Relaxed surfaces of Na8Al4GaBSi6O26HF (P1)

Miller indices refer to the conventional cell with roughly a = 8.6 Å, b = 8.6 Å, c = 8.6 Å, alpha = 90.0°, beta = 90.1°, gamma = 89.8°. A slab's termination, or an adsorbate's site, needn't be the most stable one. Unless it was free, the lattice is the bulk crystal's, which may come from another functional.

A (01-1) slab (8 Al, 2 B, 2 F, 2 Ga, 2 H, 16 Na, 52 O and 12 Si atoms), relaxed in r2SCAN with the first 36 atoms held:
96
Lattice="8.5934 0 0 -0.0165 12.2006 0 0 0 27.6652" pbc="T T F"
O 0.634 0.071 11.843
Na 3.016 0.215 11.809
Na 7.225 6.242 11.892
O 4.9 6.291 11.946
O 5.527 8.615 11.88
O 1.43 2.536 11.953
O 5.495 3.719 12.004
O 1.33 9.515 12.018
Si 4.284 4.792 12.14
Si 0.14 1.583 12.188
B 4.419 7.672 12.155
Al 0.027 10.664 12.189
Na 5.848 1.892 13.518
O 7.929 4.803 13.467
O 3.957 7.881 13.546
Na 5.635 10.346 13.525
F 4.433 0.115 13.607
O 3.599 4.578 13.601
O 8.21 1.783 13.703
Na 1.432 4.077 13.733
Na 1.574 7.858 13.688
O 7.957 10.593 13.788
O 0 6.045 13.95
H 7.283 4.554 14.147
Si 4.551 7.704 15.058
Ga 4.437 4.634 15.221
Si 0.116 10.718 15.219
Al 0.266 1.519 15.294
O 5.263 6.261 15.32
O 1.186 9.5 15.342
O 5.704 3.307 15.362
O 5.639 8.868 15.354
O 0.924 12.12 15.367
Na 3.247 0.195 15.59
O 1.596 2.624 15.576
Na 7.469 6.238 15.911
Na 1.674 2.835 7.091
O 7.918 2.83 7.333
Na 5.612 3.98 7.389
O 3.777 2.271 7.508
O 8.05 4.287 7.527
O 7.993 8.229 7.522
Na 5.919 7.65 7.606
F 4.708 5.92 7.975
O 5.032 0.178 8.784
Na 7.356 1.101 8.8
Si 4.361 1.728 8.86
Si 0.099 4.64 9.039
O 0.754 6.1 8.996
Al 0.181 7.779 8.956
O 5.659 2.623 9.309
O 1.244 3.518 9.257
O 5.626 9.375 9.301
Na 3.088 6.289 9.395
Ga 4.597 10.815 9.448
O 1.62 8.68 9.459
O 3.322 1.717 10.13
O 7.551 4.565 10.192
O 7.584 7.871 10.324
Al 2.306 3.08 10.539
O 3.22 10.535 10.543
Si 6.525 9.028 10.646
Al 6.52 3.252 10.664
Si 2.346 9.145 10.797
O 3.149 4.53 11.032
O 7.468 1.901 11.237
O 7.22 10.396 11.168
O 3.283 7.903 11.276
O 3.291 7.826 16.092
O 7.617 10.632 16.417
O 7.568 1.762 16.469
O 3.259 4.416 16.611
Al 2.322 9.191 16.614
Si 6.524 2.968 16.724
Al 6.502 9.344 16.801
Si 2.348 3.112 16.922
O 3.254 10.587 17.067
O 7.285 4.299 17.271
O 3.25 1.809 17.392
O 7.465 7.974 17.385
Na 2.78 6.325 17.705
B 4.505 1.507 17.846
O 5.496 2.463 17.898
Na 7.065 12.196 17.876
O 1.494 8.51 18.038
O 4.835 0.23 18.144
O 1.356 3.499 18.133
O 5.607 10.002 18.133
Al 0.004 4.515 18.379
O 0.48 6.176 18.442
Si 0.104 7.762 18.381
Si 4.226 10.842 18.371
O 3.544 10.669 19.763
O 8.344 8.376 19.889
H 7.408 8.499 20.068
Na 1.724 9.679 20.083

A (11-1) slab (12 Al, 3 B, 3 F, 3 Ga, 3 H, 24 Na, 78 O and 18 Si atoms), relaxed in r2SCAN with the first 62 atoms held:
144
Lattice="12.168 0 0 -6.0433 10.552 0 0 0 29.7155" pbc="T T F"
Al -3.147 7.115 11.673
O -1.769 6.059 11.829
O -0.179 8.92 11.821
O 0.037 4.133 11.952
O 2.583 8.316 12.03
O -2.78 8.753 12.122
O 4.288 6.331 12.231
O 4.384 0.58 12.252
O 9.687 3.538 12.331
O 2.347 3.639 12.397
O 7.778 0.371 12.541
O 7.671 6.623 12.675
F 5.948 10.528 12.717
Na 0.041 6.877 12.945
Na -0.084 2.202 13.355
Na 4.014 9.599 13.466
Na -4.43 9.396 13.643
Al 4.418 0.945 13.953
Al 9.152 3.54 14
Si 2.777 3.595 13.972
Ga 4.483 6.153 14.037
Si 7.515 0.884 14.057
O 7.755 2.494 14.062
O 4.113 2.667 14.073
Si 7.56 6.177 14.238
O 6.116 5.462 14.477
O 6.01 0.658 14.616
O 3.132 5.058 14.598
O 8.728 5.117 14.616
O 1.06 7.95 14.635
O 1.574 2.949 14.846
H 1.982 7.703 14.814
O -2.75 10.497 14.842
O 10.458 2.864 14.917
O 4.33 7.779 14.886
O 8.544 0.055 14.988
O 7.765 7.534 15.117
Na 5.99 3.356 15.417
O 0.21 7.009 15.415
Na -1.94 6.163 16.117
Na 0.084 9.36 16.068
Na 1.889 5.81 16.359
Si -3.082 10.375 16.426
Al 1.417 2.496 16.531
Si 10.584 2.648 16.52
B 7.55 7.937 16.519
Si 4.641 8.027 16.474
O -4.367 9.389 16.627
Al 9.018 0.086 16.66
O -0.182 1.891 16.808
O 4.352 9.582 16.816
O 6.158 7.656 16.939
O 2.58 1.287 17.017
O 9.385 1.724 17.11
O -1.663 4.103 17.239
O -1.759 9.854 17.218
O 3.641 7.061 17.318
O -3.7 7.162 17.385
O 1.732 3.894 17.528
F 5.945 3.499 17.704
O 1.624 10.146 17.663
Na 6.163 10.4 17.932
O 7.757 0.222 7.504
Na 7.003 2.273 8.12
O 0.157 2.915 8.135
O -3.691 8.85 8.121
F -0.037 7.205 8.412
Na 0.034 9.358 8.46
O 4.003 9.655 8.728
Si 8.709 0.103 8.753
Na -1.959 6.424 8.785
O 6.047 7.566 8.854
Na 1.37 5.759 9.022
Al 4.435 8.051 9.023
O 2.309 1.416 9.136
O 9.284 1.618 9.174
Ga -1.37 2.625 9.191
O 7.002 4.291 9.233
Si -4.639 8.142 9.249
Al -3.451 10.245 9.274
Si 1.094 2.46 9.417
H 7.912 4.4 9.559
O 3.383 6.984 9.832
O -1.821 4.281 9.893
O -1.835 9.977 9.933
O -3.826 6.949 10.024
O 1.743 10.112 9.982
O 1.718 3.805 10.14
O 6.403 3.317 10.199
O -4.786 9.462 10.201
O -0.104 1.858 10.359
Na 5.491 10.397 10.704
Na 3.928 2.507 10.993
Na 6.221 5.59 11.098
Na 8.1 2.207 11.284
Si 2.973 6.848 11.441
B 1.436 4.339 11.519
Si -1.485 4.5 11.495
O 1.701 5.829 11.481
Si -1.593 9.685 11.536
Al 1.421 9.538 11.576
Na 4.005 2.552 18.346
Na 6.008 5.707 18.361
Na 7.695 2.433 18.603
Si -3.236 7.032 18.946
Al -1.581 4.419 18.971
O 1.772 6.074 19.018
O -1.856 6.159 18.99
Al 3.127 7.191 19.016
Si 1.579 4.452 19.063
Ga -1.735 9.736 19.083
Si 1.372 9.672 19.194
O -0.063 8.974 19.359
O 0.069 4.169 19.627
O -2.972 8.489 19.591
O 2.559 8.695 19.642
O 4.402 0.891 19.714
O 9.366 3.471 19.765
O 7.777 6.246 19.752
O 1.185 0.765 19.942
O 2.795 3.824 19.923
O 4.568 6.976 19.944
O 7.645 0.455 20.118
Na -0.062 6.905 20.197
O 6.173 10.443 20.358
H 1.923 0.485 20.553
O 5.632 4.714 20.728
Na 10.016 0.05 21.01
B 6.952 1.143 21.127
Na -0.022 2.236 21.21
Al 7.295 5.454 21.238
O 7.433 2.394 21.327
Si 8.959 3.116 21.345
Al 3.953 3.964 21.251
Si 4.959 6.204 21.295
Si 4.3 0.914 21.394
Na -4.485 8.906 21.415
O 5.903 0.575 21.767
O -2.874 10.442 21.775
O 10.048 2.148 21.937
O 4.079 2.428 21.918
O 8.547 4.562 21.985
O 3.702 5.537 22.047
O 6.304 6.749 22.01

A (111) slab (12 Al, 3 B, 3 F, 3 Ga, 3 H, 24 Na, 78 O and 18 Si atoms), relaxed in r2SCAN with the first 65 atoms held:
144
Lattice="12.168 0 0 6.0498 10.5728 0 0 0 29.9453" pbc="T T F"
Na 12.088 0.143 11.711
O 6.26 3.331 11.951
O 8.633 6.958 12.062
O 13.808 10.146 12.221
O 13.815 3.786 12.348
H 8.032 4.128 12.407
O 10.166 10.193 12.387
O 10.379 4.085 12.503
O 15.438 7.016 12.505
O 9.69 1.553 12.631
O 7.11 4.379 12.58
O 5.871 7.356 12.562
O 2.35 1.524 12.749
O 16.511 9.462 12.853
O 7.627 9.557 12.909
Al 7.47 7.818 13.041
O 12.208 2.108 13.067
Si 2.78 0.023 13.229
B 13.6 2.597 13.193
Si 16.637 7.879 13.181
Al 15.205 10.551 13.187
Si 10.691 2.669 13.262
Na 12.043 9.153 13.483
Na 13.788 5.795 13.615
Na 10.064 6.028 13.748
Na 6.134 3.494 14.385
F 11.998 7.043 14.376
O 13.851 2.977 14.598
O 7.785 7.341 14.691
O 10.402 2.862 14.843
O 16.558 7.683 14.792
O 9.185 10.491 14.817
O 14.781 10.493 14.879
O 3.3 5.028 15.052
O 6.119 0.166 15.158
O 4.291 2.573 15.233
O 8.55 4.927 15.204
Si 2.968 3.493 15.462
O 6.017 5.478 15.649
Ga 4.486 0.811 15.665
O 7.674 2.251 15.656
Si 7.522 6.08 15.678
Al 4.425 6.199 15.7
Si 7.563 0.629 15.754
Al 9.024 3.36 15.788
Na 12.212 2.081 15.985
Na 7.942 9.078 16.111
Na 16.281 9.424 16.363
Na 12.091 7.179 16.688
O 6.263 10.367 16.928
O 2.587 3.421 17.039
O 7.761 6.609 17.198
O 7.769 0.25 17.325
H 1.985 0.591 17.384
O 4.119 6.656 17.365
O 4.333 0.549 17.48
O 9.391 3.479 17.482
O 11.992 3.819 17.54
O 1.063 0.842 17.558
O 9.694 8.589 17.609
O 14.521 8.56 17.726
O 10.464 5.925 17.83
O 13.749 6.02 17.887
Al 13.592 4.281 18.018
O 12.211 9.144 18.044
H 16.54 7.659 6.576
O 5.555 0.38 7.349
O 16.52 7.694 7.536
O 3.596 2.114 7.585
O 3.705 5.079 7.714
O 8.936 10.103 7.672
Si 4.018 0.559 7.874
O 9.447 2.158 7.88
O 8.294 4.725 8.014
O 6.198 5.838 8.029
Si 4.649 6.257 8.289
Al 3.343 3.555 8.366
B 7.471 5.673 8.516
Na 11.588 2.08 8.573
Si 8.47 3.167 8.608
Na 15.693 10.394 8.588
Al 6.328 1.026 8.757
O 6.925 2.64 8.822
Na 7.336 9.234 8.77
F 11.749 0.039 9.445
Na 12.259 7.045 9.485
O 4.641 0.638 9.622
O 7.807 6.531 9.565
O 7.548 0.173 9.667
O 2.645 3.431 9.925
O 4.364 6.46 9.863
O 9.049 3.45 10.132
O 12.172 3.725 10.132
O 9.313 8.589 10.117
O 14.503 8.406 10.189
O 10.387 6.122 10.264
Si 9.078 7.044 10.511
O 13.786 5.764 10.634
Ga 10.51 4.335 10.699
Si 13.503 9.537 10.744
Al 10.456 9.768 10.697
Si 13.612 4.154 10.775
Al 15.116 6.901 10.802
O 11.999 8.931 10.775
Na 6.071 5.628 11.118
Na 7.879 1.941 11.27
Na 4.133 2.44 11.582
Si 10.592 4.351 18.165
Al 9.155 7.017 18.191
Si 14.942 7.052 18.224
B 13.601 9.632 18.159
Si 10.708 9.699 18.24
Na 6.006 5.913 18.554
Na 7.713 2.303 18.761
Na 3.988 2.687 18.907
O 16.479 9.735 19.302
Na 6.361 10.309 19.335
F 6.038 3.835 19.546
O 13.827 10.102 19.547
O 14.052 3.646 19.574
O 8.449 7.024 19.745
O 10.452 3.983 19.765
O 15.328 6.958 19.801
O 10.44 9.928 19.838
Si 15.287 10.35 20.237
Al 10.762 2.409 20.328
O 9.39 1.398 20.445
O 12.312 1.773 20.425
O 11.796 6.725 20.458
O 5.939 7.429 20.463
Ga 16.474 8.205 20.477
O 2.709 1.451 20.698
Al 9.038 10.366 20.7
Si 1.529 2.642 20.826
Na 12.492 8.757 20.799
Si 7.525 7.589 20.963
O 7.821 9.232 21.016
Na 13.47 5.553 21.403
Na 6.324 5.028 21.536
Na 9.956 6.06 21.5
O 15.47 9.382 21.542
O 11.865 7.028 21.921
O 13.571 3.423 22.161
O 7.77 6.649 22.199
